Relaxed point defects in Mg2WO5 (Cmcm)

Each is one defect in a periodic cell, named by the atoms that it adds and removes. Nearby atoms may have rearranged, and its site needn't be the most stable one. Unless it was free, the lattice is the bulk crystal's, which may come from another functional.

O in place of one Mg atom (Mg19O51W10, charge +1, atomic moments summing to 0.9 μB), loosely relaxed in r2SCAN:
80
Lattice="0 0 -10.0059 0 10.0615 0 9.5095 5.0308 0" pbc="T T T"
Mg 5.652 6.457 -9.499
Mg 1.912 6.45 -9.447
Mg 3.893 11.44 -9.442
Mg 7.639 11.563 -9.447
O 0.028 7.227 -9.102
O 5.749 12.053 -9.077
O 3.77 7.042 -9.047
O 7.467 7.161 -8.991
O 1.693 1.589 -8.943
O 1.875 4.407 -8.904
O 0.692 9.628 -8.876
O 5.669 4.576 -8.829
O 3.763 9.598 -8.753
O 7.761 9.693 -8.759
O 0.66 0.854 -8.499
O 3.727 2.795 -7.715
W 5.629 3.249 -7.574
O 7.616 13.02 -7.568
O 5.662 8.01 -7.454
W 3.834 8.277 -7.471
W 7.632 8.318 -7.536
W 1.882 3.402 -7.38
O 1.882 7.707 -7.38
O 0.049 3.135 -7.348
W 9.501 13.12 -7.348
O 5.619 4.583 -6.311
O 9.5 14.593 -6.329
O 2.087 4.702 -6.209
O 3.659 9.612 -6.228
O 7.424 9.633 -6.22
O 1.927 2.049 -5.988
O 7.631 7.039 -6.033
O 9.43 11.911 -5.968
O 5.633 12.098 -6.024
O 3.855 7.061 -5.899
Mg 0.001 1.476 -5.583
Mg 5.744 6.474 -5.603
Mg 3.775 11.465 -5.561
Mg 1.977 6.55 -5.518
Mg 7.443 11.445 -5.507
Mg 5.664 3.62 -4.472
Mg 7.621 8.641 -4.46
Mg 3.814 8.608 -4.414
Mg 1.885 3.581 -4.293
Mg 9.444 13.719 -4.293
O 3.805 2.99 -4.067
O 5.735 8.049 -4.065
O 9.496 8.043 -4.122
O 1.843 8.06 -4.133
O 7.554 13.05 -4.123
O 0.02 0.494 -3.86
O 1.869 5.497 -3.755
O 5.696 5.481 -3.812
O 3.812 10.489 -3.749
O 7.575 10.512 -3.712
O 3.779 7.279 -2.597
O 1.921 2.216 -2.528
W 5.707 6.815 -2.54
W 9.475 6.81 -2.474
W 1.911 6.884 -2.531
O 7.581 7.083 -2.511
W 3.785 11.817 -2.495
W 7.58 11.873 -2.483
O 9.479 12.359 -2.52
O 5.678 12.313 -2.443
O 0.018 0.434 -1.326
O 5.548 5.464 -1.292
O 1.893 5.551 -1.26
O 9.484 8.206 -1.184
O 3.841 10.471 -1.25
O 7.589 10.558 -1.222
O 5.712 8.027 -0.967
O 1.924 8.076 -0.996
O 7.6 13.133 -0.951
O 3.717 2.923 -0.847
Mg 1.849 3.662 -0.803
Mg 0.022 8.653 -0.69
Mg 5.648 3.585 -0.639
Mg 3.817 8.611 -0.561
Mg 7.638 8.637 -0.538

O in place of one Mg atom (Mg19O51W10, charge -1, atomic moments summing to 0.9 μB), loosely relaxed in r2SCAN:
80
Lattice="0 0 -10.0059 0 10.0615 0 9.5095 5.0308 0" pbc="T T T"
Mg 5.623 6.418 -9.488
Mg 3.987 11.439 -9.507
Mg 7.653 11.471 -9.475
Mg 1.883 6.452 -9.42
O 1.922 1.779 -9.349
O 0 7.001 -9.059
O 3.772 7.046 -9.074
O 5.785 12.066 -9.092
O 7.425 7.106 -9.008
O 1.921 4.496 -8.828
O 5.646 4.546 -8.805
O 3.881 9.605 -8.793
O 7.649 9.615 -8.806
O 9.227 14.567 -8.754
O 1.651 1.216 -8.177
O 3.749 2.719 -7.645
O 1.884 7.895 -7.551
W 7.641 8.252 -7.559
O 0.037 3.052 -7.466
W 5.706 3.224 -7.523
W 0.006 8.306 -7.515
W 3.821 8.291 -7.499
W 1.901 3.293 -7.441
O 5.647 7.905 -7.395
O 7.559 12.897 -7.419
O 5.629 4.593 -6.297
O 3.69 9.636 -6.256
O 7.463 9.621 -6.281
O 2.016 4.615 -6.245
O 0.094 9.621 -6.242
O 7.635 7.031 -6.005
O 3.748 7.062 -5.929
O 5.61 12.103 -5.944
O 9.468 12.057 -5.921
O 1.902 2.129 -5.797
Mg 1.854 6.521 -5.563
Mg 5.692 6.503 -5.636
Mg 3.746 11.502 -5.582
Mg 7.558 11.498 -5.635
Mg 0.012 1.457 -5.52
Mg 5.671 3.618 -4.452
Mg 7.607 8.653 -4.506
Mg 3.792 8.623 -4.431
Mg 9.47 13.677 -4.442
Mg 1.851 3.592 -4.345
O 5.718 8.048 -4.084
O 1.875 8.086 -4.065
O 9.456 8.053 -4.06
O 7.559 13.097 -4.081
O 3.799 3.057 -4.008
O 1.869 5.511 -3.767
O 5.66 5.498 -3.82
O 9.479 5.498 -3.797
O 3.802 10.521 -3.788
O 7.556 10.53 -3.799
O 1.91 2.177 -2.505
W 5.678 6.816 -2.534
W 1.87 6.873 -2.517
O 7.557 7.104 -2.451
O 3.776 7.298 -2.542
W 3.775 11.842 -2.517
W 7.568 11.853 -2.532
O 9.481 12.227 -2.546
O 5.683 12.29 -2.474
W 9.465 6.793 -2.439
O 0.033 0.431 -1.289
O 5.583 5.448 -1.295
O 1.962 5.529 -1.254
O 3.868 10.469 -1.284
O 7.549 10.501 -1.287
O 9.502 8.204 -1.137
O 5.687 8.021 -0.962
O 1.858 8.076 -0.954
O 7.614 13.078 -0.965
O 3.767 2.956 -0.886
Mg 1.868 3.65 -0.706
Mg 5.694 3.57 -0.62
Mg 3.791 8.599 -0.599
Mg 7.615 8.586 -0.574
Mg 9.469 13.71 -0.534

O in place of one W atom (Mg20O51W9, charge +2), loosely relaxed in r2SCAN:
80
Lattice="0 0 -10.0059 0 10.0615 0 9.5095 5.0308 0" pbc="T T T"
Mg 0.081 1.587 -9.459
Mg 3.744 11.407 -9.472
Mg 7.376 11.408 -9.504
Mg 5.781 6.415 -9.445
Mg 2.003 6.554 -9.356
O 3.928 7.003 -9.088
O 7.683 7.002 -9.052
O 1.947 2.074 -9.008
O 5.571 12.072 -9.027
O 9.362 12.116 -8.985
O 5.952 4.537 -8.797
O 1.775 4.669 -8.761
O 3.769 9.561 -8.78
O 7.538 9.569 -8.807
O 8.936 5.113 -8.031
O 8.987 12.75 -7.838
O 7.666 12.364 -7.617
O 3.753 3.205 -7.492
W 5.544 3.294 -7.516
W 1.76 3.365 -7.482
O 1.975 7.678 -7.544
O 5.729 7.81 -7.465
O 9.472 7.931 -7.485
W 3.684 8.222 -7.504
W 7.5 8.291 -7.52
O 8.843 5.187 -6.782
O 3.762 9.589 -6.253
O 1.808 4.649 -6.196
O 5.838 4.577 -6.246
O 7.62 9.554 -6.215
O 5.723 12.073 -6.054
O 1.967 2.059 -5.988
O 7.668 6.955 -5.968
O 3.855 7.042 -5.888
O 9.504 12.183 -5.767
Mg 1.902 6.575 -5.656
Mg 5.726 6.453 -5.577
Mg 3.825 11.438 -5.56
Mg 7.628 11.487 -5.632
Mg 0.089 1.627 -5.516
Mg 3.872 8.603 -4.456
Mg 1.974 3.644 -4.405
Mg 5.709 3.614 -4.44
Mg 0.01 8.545 -4.288
Mg 7.655 8.637 -4.343
O 3.842 2.978 -4.061
O 0.057 3.018 -4.017
O 5.782 8.023 -4.049
O 1.951 8.101 -3.995
O 7.577 13.092 -4.017
O 0.011 0.418 -3.835
O 5.681 5.473 -3.765
O 3.937 10.476 -3.773
O 7.653 10.525 -3.794
O 1.937 5.517 -3.743
O 1.926 2.035 -2.553
W 0.047 1.728 -2.503
W 1.966 6.83 -2.49
W 5.734 6.794 -2.494
O 7.67 7.162 -2.501
O 0.011 7.298 -2.509
W 3.826 11.793 -2.504
W 7.6 11.827 -2.522
O 3.842 7.228 -2.437
O 5.736 12.215 -2.433
O 5.747 5.441 -1.256
O 3.821 10.452 -1.259
O 7.647 10.463 -1.28
O 1.899 5.513 -1.211
O 0.022 0.43 -1.148
O 0.077 3 -0.985
O 3.789 2.995 -0.98
O 1.89 8.028 -0.857
O 5.788 8.015 -0.944
O 7.625 13.004 -0.871
Mg 9.507 13.604 -0.856
Mg 7.668 8.594 -0.656
Mg 5.704 3.565 -0.594
Mg 1.947 3.657 -0.551
Mg 3.859 8.565 -0.559

O in place of one W atom (Mg20O51W9, charge -2, atomic moments summing to 1.7 μB), loosely relaxed in r2SCAN:
80
Lattice="0 0 -10.0059 0 10.0615 0 9.5095 5.0308 0" pbc="T T T"
Mg 0.001 1.587 -9.428
Mg 5.737 6.423 -9.412
O 0.004 6.913 -9.437
Mg 3.778 11.454 -9.411
Mg 1.895 6.485 -9.348
Mg 7.622 11.52 -9.348
O 1.891 2.015 -9.097
O 3.868 7.032 -9.146
O 7.62 7.049 -9.097
O 5.647 12.061 -9.14
O 5.767 4.537 -8.764
O 1.946 4.563 -8.761
O 3.741 9.568 -8.761
O 7.566 9.597 -8.761
O 0.005 9.749 -8.649
O 3.785 2.743 -7.508
O 0 2.832 -7.506
W 1.958 3.222 -7.507
W 5.806 3.159 -7.507
O 2.028 7.571 -7.503
O 5.727 7.772 -7.508
W 3.713 8.187 -7.507
W 7.56 8.257 -7.506
O 0.027 9.031 -7.504
O 7.495 12.618 -7.504
O 9.46 14.779 -6.361
O 5.771 4.538 -6.251
O 3.741 9.567 -6.251
O 7.567 9.6 -6.252
O 1.951 4.561 -6.248
O 1.89 2.011 -5.919
O 3.87 7.031 -5.866
O 7.619 7.055 -5.911
O 5.646 12.061 -5.873
Mg 1.903 6.482 -5.663
Mg 7.615 11.518 -5.663
Mg 0 1.588 -5.583
Mg 5.738 6.424 -5.602
O 0.004 6.91 -5.576
Mg 3.777 11.454 -5.603
Mg 9.506 13.603 -4.494
Mg 1.901 3.64 -4.416
Mg 5.669 3.579 -4.448
Mg 3.841 8.607 -4.447
Mg 7.613 8.673 -4.421
O 0.003 3.041 -4.031
O 3.762 3.029 -4.033
O 1.937 8.123 -4.007
O 5.754 8.065 -4.026
O 7.574 13.152 -4.01
O 1.94 5.525 -3.772
O 5.684 5.473 -3.773
O 9.506 5.466 -3.828
O 3.824 10.502 -3.772
O 7.566 10.555 -3.772
O 1.876 2.103 -2.504
W 5.679 6.808 -2.504
W 9.494 6.754 -2.503
W 1.878 6.868 -2.502
O 7.632 7.129 -2.503
O 3.831 7.218 -2.504
W 3.798 11.837 -2.504
W 7.592 11.898 -2.501
O 9.504 12.235 -2.506
O 5.671 12.253 -2.502
O 0 0.436 -1.179
O 1.942 5.524 -1.237
O 5.686 5.472 -1.236
O 3.825 10.502 -1.236
O 7.565 10.553 -1.237
O 0.002 3.039 -0.974
O 3.762 3.029 -0.975
O 1.938 8.125 -1.004
O 5.753 8.063 -0.979
O 7.577 13.154 -0.998
Mg 1.9 3.641 -0.588
Mg 5.67 3.577 -0.562
Mg 3.84 8.607 -0.56
Mg 7.612 8.672 -0.586
Mg 0.002 8.57 -0.507

O in place of one W atom (Mg20O51W9, charge -4), loosely relaxed in r2SCAN:
80
Lattice="0 0 -10.0059 0 10.0615 0 9.5095 5.0308 0" pbc="T T T"
O 9.495 11.87 -9.487
Mg 0.011 1.545 -9.432
Mg 5.715 6.41 -9.388
Mg 3.786 11.452 -9.406
Mg 1.819 6.48 -9.339
Mg 7.669 11.478 -9.329
O 5.66 12.052 -9.163
O 1.909 2.049 -9.116
O 3.83 7.022 -9.14
O 7.616 7.037 -9.11
O 5.77 4.518 -8.759
O 3.772 9.565 -8.765
O 1.967 4.565 -8.746
O 7.532 9.561 -8.748
O 0.181 9.819 -8.688
O 3.797 2.687 -7.51
O 0.005 2.831 -7.498
W 5.806 3.123 -7.501
W 1.957 3.206 -7.506
O 1.986 7.641 -7.503
O 5.713 7.698 -7.511
W 3.675 8.183 -7.504
W 7.546 8.207 -7.503
O 7.465 12.541 -7.498
O 8.849 14.706 -7.519
O 1.987 4.562 -6.262
O 7.52 9.56 -6.258
O 0.141 9.816 -6.323
O 5.77 4.515 -6.242
O 3.771 9.562 -6.239
O 1.909 2.044 -5.898
O 3.835 7.019 -5.872
O 7.611 7.037 -5.899
O 5.651 12.049 -5.845
Mg 1.826 6.477 -5.666
Mg 7.666 11.478 -5.667
Mg 0.01 1.548 -5.588
Mg 5.715 6.407 -5.612
Mg 3.782 11.447 -5.597
O 9.498 11.859 -5.532
Mg 9.503 13.599 -4.736
Mg 1.9 3.649 -4.426
Mg 5.689 3.556 -4.434
Mg 3.818 8.595 -4.435
Mg 7.605 8.666 -4.422
O 9.507 8.079 -4.051
O 3.763 3.026 -4.041
O 5.744 8.045 -4.045
O 1.914 8.123 -3.979
O 7.597 13.158 -3.975
O 0.031 0.43 -3.807
O 2.04 5.515 -3.771
O 5.671 5.461 -3.766
O 3.81 10.5 -3.763
O 7.459 10.54 -3.769
O 1.878 2.142 -2.502
W 9.502 6.74 -2.508
W 5.668 6.807 -2.5
W 1.859 6.851 -2.502
O 7.628 7.13 -2.51
O 3.849 7.256 -2.502
W 3.81 11.853 -2.501
W 7.613 11.882 -2.499
O 9.501 12.007 -2.499
O 5.651 12.288 -2.506
O 0.022 0.427 -1.213
O 2.039 5.519 -1.228
O 5.673 5.467 -1.228
O 3.815 10.504 -1.234
O 7.459 10.545 -1.226
O 3.764 3.03 -0.963
O 1.915 8.133 -1.034
O 5.747 8.05 -0.962
O 9.505 8.075 -0.958
O 7.595 13.172 -1.04
Mg 5.69 3.562 -0.562
Mg 1.898 3.651 -0.58
Mg 3.818 8.598 -0.566
Mg 7.608 8.669 -0.577
Mg 9.506 13.606 -0.279

O in place of one W atom (Mg20O51W9, charge +1, atomic moments summing to 2.5 μB), loosely relaxed in r2SCAN:
80
Lattice="0 0 -10.0059 0 10.0615 0 9.5095 5.0308 0" pbc="T T T"
Mg 3.732 11.403 -9.487
Mg 7.386 11.416 -9.502
Mg 0.057 1.593 -9.448
Mg 5.772 6.443 -9.438
Mg 1.929 6.563 -9.34
O 9.336 12.121 -9.155
O 3.885 7.002 -9.097
O 7.677 7.029 -9.063
O 5.555 12.076 -9.057
O 1.944 2.079 -9.011
O 5.95 4.549 -8.812
O 3.72 9.556 -8.786
O 7.518 9.577 -8.808
O 1.789 4.667 -8.748
O 0.05 9.999 -7.977
O 9.003 12.783 -7.963
O 7.675 12.388 -7.621
O 3.776 3.195 -7.482
W 5.58 3.287 -7.542
W 1.777 3.359 -7.477
O 1.969 7.634 -7.488
O 5.703 7.798 -7.493
O 9.479 7.935 -7.484
W 3.678 8.211 -7.51
W 7.484 8.278 -7.515
O 9.493 15.003 -6.723
O 5.892 4.575 -6.265
O 3.753 9.591 -6.267
O 7.588 9.615 -6.269
O 1.83 4.64 -6.184
O 5.711 12.078 -6.054
O 1.944 2.063 -5.97
O 3.878 7.047 -5.869
O 7.648 7.071 -5.914
Mg 7.597 11.498 -5.667
Mg 1.959 6.542 -5.621
Mg 5.757 6.463 -5.585
O 0.013 7.026 -5.585
Mg 3.809 11.452 -5.58
Mg 0.032 1.63 -5.516
Mg 5.693 3.632 -4.452
Mg 3.862 8.616 -4.463
Mg 1.943 3.639 -4.387
Mg 7.628 8.654 -4.44
Mg 0.004 8.552 -4.228
O 3.824 2.994 -4.072
O 0.022 3.025 -3.994
O 1.959 8.111 -3.974
O 5.762 8.062 -4.003
O 7.554 13.118 -4.018
O 5.662 5.495 -3.776
O 9.502 5.453 -3.825
O 3.88 10.486 -3.797
O 7.638 10.539 -3.823
O 1.921 5.52 -3.728
O 1.9 2.051 -2.561
W 0.002 1.728 -2.488
W 1.933 6.845 -2.472
W 5.702 6.811 -2.488
O 7.647 7.115 -2.467
W 3.784 11.795 -2.519
W 7.557 11.837 -2.535
O 5.692 12.179 -2.481
O 9.497 12.338 -2.5
O 3.816 7.22 -2.418
O 3.795 10.451 -1.271
O 7.629 10.47 -1.295
O 1.867 5.52 -1.198
O 5.692 5.456 -1.249
O 0.016 0.418 -1.135
O 0.064 3.005 -0.978
O 3.768 2.999 -0.993
O 1.873 8.047 -0.869
O 5.764 8.033 -0.946
O 7.552 13.038 -0.94
Mg 9.459 13.572 -0.797
Mg 5.667 3.58 -0.608
Mg 3.833 8.564 -0.56
Mg 7.646 8.603 -0.605
Mg 1.933 3.666 -0.543

O in place of one W atom (Mg20O51W9, charge -1, atomic moments summing to 2.5 μB), loosely relaxed in r2SCAN:
80
Lattice="0 0 -10.0059 0 10.0615 0 9.5095 5.0308 0" pbc="T T T"
Mg 0.002 1.576 -9.429
Mg 5.756 6.423 -9.408
Mg 1.988 6.47 -9.358
O 0.005 6.892 -9.424
Mg 3.763 11.453 -9.409
Mg 7.533 11.506 -9.356
O 1.888 2.019 -9.092
O 3.897 7.037 -9.149
O 7.626 7.058 -9.095
O 5.622 12.066 -9.141
O 5.79 4.534 -8.755
O 1.939 4.57 -8.769
O 3.726 9.565 -8.754
O 7.573 9.607 -8.764
O 9.495 14.742 -8.659
O 0.001 2.841 -7.506
O 3.788 2.773 -7.513
W 1.954 3.23 -7.508
W 5.801 3.161 -7.504
O 2.032 7.523 -7.506
O 5.728 7.801 -7.511
W 3.721 8.189 -7.505
W 7.566 8.264 -7.506
O 0.023 8.997 -7.507
O 7.494 12.565 -7.504
O 9.488 14.739 -6.352
O 5.79 4.532 -6.251
O 3.725 9.561 -6.252
O 1.954 4.571 -6.247
O 7.567 9.607 -6.247
O 1.888 2.019 -5.923
O 3.901 7.033 -5.867
O 7.625 7.056 -5.919
O 5.615 12.064 -5.872
Mg 1.988 6.472 -5.652
Mg 0.002 1.573 -5.585
Mg 5.758 6.419 -5.596
O 0.005 6.882 -5.592
Mg 3.759 11.448 -5.598
Mg 7.531 11.507 -5.649
Mg 1.897 3.639 -4.421
Mg 5.662 3.583 -4.446
Mg -0.001 8.606 -4.425
Mg 3.849 8.612 -4.446
Mg 7.616 8.671 -4.421
O 0.004 3.039 -4.029
O 3.762 3.036 -4.019
O 1.933 8.102 -4.045
O 5.754 8.069 -4.017
O 7.58 13.131 -4.046
O 1.878 5.527 -3.772
O 5.688 5.474 -3.77
O 9.507 5.476 -3.824
O 3.818 10.503 -3.77
O 7.623 10.557 -3.768
O 1.877 2.098 -2.498
W 5.679 6.81 -2.502
W 9.483 6.775 -2.504
W 1.875 6.876 -2.505
O 7.625 7.125 -2.502
O 3.81 7.202 -2.51
W 3.773 11.837 -2.502
W 7.576 11.906 -2.504
O 5.687 12.234 -2.508
O 9.504 12.332 -2.504
O 1.885 5.53 -1.236
O 5.684 5.48 -1.23
O 9.507 5.478 -1.18
O 3.825 10.507 -1.231
O 7.625 10.563 -1.233
O 0.002 3.042 -0.98
O 3.766 3.039 -0.987
O 1.935 8.109 -0.973
O 5.752 8.075 -0.994
O 7.58 13.141 -0.971
Mg 1.897 3.638 -0.591
Mg 5.663 3.589 -0.556
Mg 0.001 8.611 -0.59
Mg 3.848 8.616 -0.556
Mg 7.616 8.673 -0.586

Mg in place of one O atom (Mg21O49W10, charge +2), loosely relaxed in r2SCAN:
80
Lattice="0 0 -10.0059 0 10.0615 0 9.5095 5.0308 0" pbc="T T T"
Mg 7.605 11.494 -9.452
Mg 1.88 6.48 -9.36
Mg 5.636 6.475 -9.448
Mg 3.813 11.527 -9.432
Mg 9.469 6.609 -9.195
O 1.9 2.035 -9.095
O 3.748 7.096 -9.058
O 7.535 7.06 -9.074
O 5.726 12.093 -9.061
O 9.507 12.144 -9.068
O 9.486 14.726 -8.858
O 1.863 4.599 -8.752
O 5.675 4.615 -8.754
O 7.595 9.629 -8.762
O 3.807 9.677 -8.735
O 3.795 2.865 -7.545
W 1.936 3.236 -7.522
W 5.698 3.266 -7.51
O 9.482 7.811 -7.517
O 5.652 7.907 -7.506
O 1.863 7.963 -7.507
W 3.769 8.329 -7.491
W 7.526 8.288 -7.513
O 7.619 13.009 -7.508
W 9.473 13.401 -7.54
O 5.666 4.604 -6.254
O 7.592 9.611 -6.252
O 1.869 4.556 -6.249
O 3.836 9.644 -6.222
O 9.491 14.696 -6.161
O 1.914 2.013 -5.963
O 7.542 7.042 -5.978
O 5.702 12.091 -5.952
O 9.5 12.102 -6.005
Mg 9.476 6.578 -5.853
O 3.734 7.081 -5.932
Mg 1.866 6.43 -5.727
Mg 5.647 6.464 -5.566
Mg 7.597 11.474 -5.59
Mg 3.802 11.484 -5.535
Mg 1.892 3.549 -4.472
Mg 5.754 3.617 -4.481
Mg 3.814 8.62 -4.48
Mg 7.544 8.587 -4.476
Mg 9.463 13.478 -4.512
O 9.463 7.842 -4.171
O 3.837 3.058 -4.065
O 5.672 8.067 -4.065
O 7.611 13.051 -4.05
O 1.788 5.497 -3.856
O 1.84 8.265 -3.899
O 5.724 5.459 -3.779
O 7.727 10.453 -3.786
O 3.5 10.512 -3.717
O 3.75 7.091 -2.601
O 5.703 12.05 -2.553
O 1.893 2.381 -2.519
W 1.905 6.703 -2.52
W 5.697 6.803 -2.512
O 0.011 7.145 -2.454
O 7.578 7.203 -2.493
Mg 2.114 9.697 -2.475
W 7.613 11.768 -2.508
W 3.813 12.017 -2.492
W 9.489 7.009 -2.443
O 0.184 0.191 -2.159
O 3.51 10.557 -1.256
O 1.899 5.495 -1.181
O 5.715 5.479 -1.235
O 7.607 10.456 -1.236
O 1.917 8.216 -1.076
O 5.614 8.074 -0.955
O 7.596 13.059 -0.977
O 3.873 3.072 -0.911
O 9.47 8.001 -0.816
Mg 9.469 13.592 -0.633
Mg 1.933 3.588 -0.529
Mg 5.767 3.638 -0.519
Mg 7.494 8.605 -0.539
Mg 3.814 8.669 -0.463

Mg in place of one O atom (Mg21O49W10, charge +4), loosely relaxed in r2SCAN:
80
Lattice="0 0 -10.0059 0 10.0615 0 9.5095 5.0308 0" pbc="T T T"
Mg 7.576 11.501 -9.46
Mg 1.85 6.469 -9.439
Mg 5.634 6.51 -9.398
Mg 3.846 11.497 -9.395
Mg 0.009 1.559 -9.122
O 1.953 2.05 -9.042
O 3.705 7.077 -8.986
O 7.56 7.063 -9.038
O 5.73 12.15 -9.012
O 9.472 12.115 -8.95
O 0.058 9.694 -8.781
O 1.909 4.596 -8.725
O 5.552 4.656 -8.741
O 3.797 9.66 -8.681
O 7.589 9.654 -8.745
W 1.942 3.271 -7.484
W 5.698 3.346 -7.479
O 9.502 7.834 -7.482
O 5.663 7.992 -7.518
W 3.785 8.282 -7.481
W 7.539 8.324 -7.506
O 7.617 13.287 -7.498
W 9.484 13.349 -7.527
O 3.788 2.855 -7.391
O 1.867 7.986 -7.387
O 1.851 4.53 -6.173
O 5.611 4.637 -6.196
O 7.636 9.608 -6.215
O 3.694 9.643 -6.131
O 7.507 7.064 -5.971
O 0.138 9.671 -5.965
O 5.802 12.108 -5.997
O 9.421 12.105 -6.003
O 1.896 1.877 -5.899
Mg 9.377 6.588 -5.867
O 3.807 7.085 -5.912
Mg 1.873 6.481 -5.616
Mg 3.95 11.616 -5.625
Mg 5.67 6.481 -5.519
Mg 7.591 11.439 -5.532
Mg 1.959 9.972 -5.255
Mg 7.593 8.583 -4.455
Mg 1.954 3.537 -4.37
Mg 5.717 3.662 -4.429
Mg 9.372 13.396 -4.39
Mg 3.885 8.552 -4.298
O 9.457 7.681 -4.109
O 1.852 8.161 -4.139
O 3.881 2.978 -4.036
O 5.752 8.082 -3.978
O 7.507 13.014 -3.988
O 1.815 5.491 -3.774
O 3.358 10.533 -3.803
O 5.763 5.516 -3.709
O 7.823 10.427 -3.747
O 3.759 7.206 -2.581
O 1.853 2.381 -2.456
W 1.867 6.789 -2.497
W 7.605 11.727 -2.483
W 3.817 11.805 -2.48
O 5.685 11.813 -2.531
O 9.506 12.279 -2.547
W 5.668 6.836 -2.443
W 9.497 7.009 -2.355
O 7.615 7.289 -2.341
O 0.029 0.233 -2.113
O 1.867 5.469 -1.244
O 5.71 5.502 -1.2
O 7.715 10.431 -1.204
O 3.669 10.487 -1.232
O 3.872 3 -1.004
O 7.581 13.028 -0.97
O 1.852 8.016 -0.925
O 5.594 8.054 -0.889
O 0.007 2.888 -0.752
Mg 9.481 13.707 -0.697
Mg 2.001 3.588 -0.542
Mg 5.728 3.646 -0.498
Mg 7.496 8.592 -0.508
Mg 3.71 8.654 -0.5

Mg in place of one O atom (Mg21O49W10, charge -2), loosely relaxed in r2SCAN:
80
Lattice="0 0 -10.0059 0 10.0615 0 9.5095 5.0308 0" pbc="T T T"
Mg 0.001 1.306 -9.413
Mg 2.012 6.514 -9.321
Mg 5.797 6.475 -9.284
Mg 3.714 11.506 -9.284
Mg 7.499 11.545 -9.322
O 0.001 6.936 -9.193
O 3.864 7.022 -9.063
O 5.647 12.054 -9.066
O 1.792 2.011 -9.017
O 7.719 7.04 -9.015
O 1.588 4.603 -8.92
O 7.92 9.633 -8.921
O 9.504 14.523 -8.769
O 5.751 4.561 -8.72
O 3.753 9.591 -8.722
O 3.849 2.782 -7.452
W 5.599 3.206 -7.457
W 1.224 3.257 -7.498
O 1.87 7.698 -7.525
O 5.664 7.818 -7.454
W 0.001 8.183 -7.486
W 3.914 8.238 -7.457
W 8.287 8.287 -7.499
O 7.637 12.726 -7.524
O 1.623 4.619 -6.253
O 0.008 9.541 -6.257
O 7.891 9.648 -6.253
O 5.732 4.574 -6.207
O 3.788 9.605 -6.207
O 7.741 7.053 -5.952
O 1.771 2.025 -5.949
O 3.794 7.026 -5.879
O 5.717 12.059 -5.873
O 9.508 12.098 -5.85
Mg 5.809 6.508 -5.655
Mg 3.703 11.54 -5.654
Mg 0.002 1.33 -5.559
Mg 1.891 6.433 -5.631
Mg 7.619 11.462 -5.635
Mg 1.86 3.618 -4.545
Mg 7.65 8.649 -4.546
Mg 5.671 3.577 -4.441
Mg 0.002 8.606 -4.389
Mg 3.839 8.607 -4.44
O 3.757 3.002 -4.048
O 5.755 8.032 -4.048
O 1.919 8.073 -4.033
O 7.595 13.109 -4.026
O 0 3.048 -3.932
O 1.952 5.477 -3.752
O 7.553 10.51 -3.756
O 5.737 5.453 -3.738
O 9.506 5.484 -3.741
O 3.762 10.485 -3.74
W 1.911 6.835 -2.524
W 5.717 6.784 -2.483
W 9.507 6.83 -2.465
O 3.807 7.12 -2.498
O 0.002 7.339 -2.527
W 3.786 11.815 -2.483
W 7.591 11.866 -2.526
O 5.701 12.144 -2.499
O 1.902 2.143 -2.389
O 7.606 7.169 -2.386
O 0.008 0.429 -1.207
O 1.626 5.474 -1.241
O 5.73 5.487 -1.178
O 3.778 10.517 -1.18
O 7.893 10.508 -1.243
O 3.847 3.04 -0.944
O 0 3.119 -0.942
O 1.952 8.02 -0.929
O 5.665 8.073 -0.946
O 7.558 13.053 -0.93
Mg 0.001 8.558 -0.609
Mg 1.996 3.485 -0.549
Mg 5.699 3.608 -0.497
Mg 7.516 8.517 -0.549
Mg 3.811 8.638 -0.499
Mg 0 5.034 -0.024

Mg in place of one O atom (Mg21O49W10, charge +3, atomic moments summing to 0.9 μB), loosely relaxed in r2SCAN:
80
Lattice="0 0 -10.0059 0 10.0615 0 9.5095 5.0308 0" pbc="T T T"
Mg 5.632 6.477 -9.435
Mg 3.806 11.52 -9.419
Mg 7.599 11.495 -9.438
Mg 1.874 6.481 -9.345
Mg 9.466 6.606 -9.188
O 1.899 2.04 -9.094
O 3.743 7.099 -9.057
O 7.531 7.064 -9.073
O 5.717 12.104 -9.066
O 9.498 12.147 -9.065
O 9.483 14.724 -8.858
O 1.871 4.597 -8.751
O 5.67 4.616 -8.751
O 7.587 9.63 -8.76
O 3.816 9.675 -8.733
O 3.793 2.858 -7.538
W 1.931 3.239 -7.519
W 5.696 3.269 -7.51
O 9.482 7.818 -7.517
O 5.65 7.905 -7.504
O 1.858 7.963 -7.51
W 3.77 8.328 -7.492
W 7.526 8.29 -7.513
O 7.614 13.01 -7.511
W 9.473 13.402 -7.538
O 5.655 4.606 -6.258
O 7.588 9.613 -6.251
O 1.876 4.558 -6.249
O 3.83 9.646 -6.224
O 9.486 14.696 -6.167
O 1.911 2.02 -5.959
O 7.542 7.047 -5.976
O 5.702 12.099 -5.954
O 9.497 12.11 -6.002
Mg 9.475 6.579 -5.857
O 3.733 7.086 -5.933
Mg 1.864 6.435 -5.736
Mg 5.645 6.469 -5.581
Mg 3.8 11.492 -5.565
Mg 7.595 11.477 -5.601
Mg 1.899 3.552 -4.468
Mg 5.76 3.622 -4.489
Mg 3.811 8.623 -4.49
Mg 7.538 8.585 -4.483
Mg 9.462 13.487 -4.506
O 9.468 7.842 -4.165
O 3.846 3.043 -4.058
O 5.665 8.061 -4.053
O 7.602 13.042 -4.036
O 1.801 5.507 -3.856
O 1.846 8.265 -3.888
O 5.726 5.469 -3.775
O 7.709 10.451 -3.783
O 3.502 10.535 -3.712
O 3.758 7.084 -2.591
O 1.91 2.417 -2.497
W 1.925 6.698 -2.516
W 5.709 6.801 -2.51
W 9.494 7.002 -2.452
O 0.019 7.128 -2.468
O 7.574 7.21 -2.478
Mg 2.113 9.697 -2.47
W 7.663 11.758 -2.507
W 3.85 12.005 -2.497
O 5.697 12.018 -2.541
O 0.188 0.183 -2.195
O 3.51 10.558 -1.259
O 1.895 5.501 -1.178
O 5.698 5.482 -1.236
O 7.614 10.457 -1.233
O 1.911 8.211 -1.083
O 5.611 8.065 -0.969
O 7.587 13.052 -0.996
O 3.874 3.051 -0.945
O 9.468 7.984 -0.827
Mg 9.464 13.594 -0.62
Mg 1.928 3.583 -0.534
Mg 5.767 3.64 -0.513
Mg 7.491 8.602 -0.531
Mg 3.811 8.664 -0.457
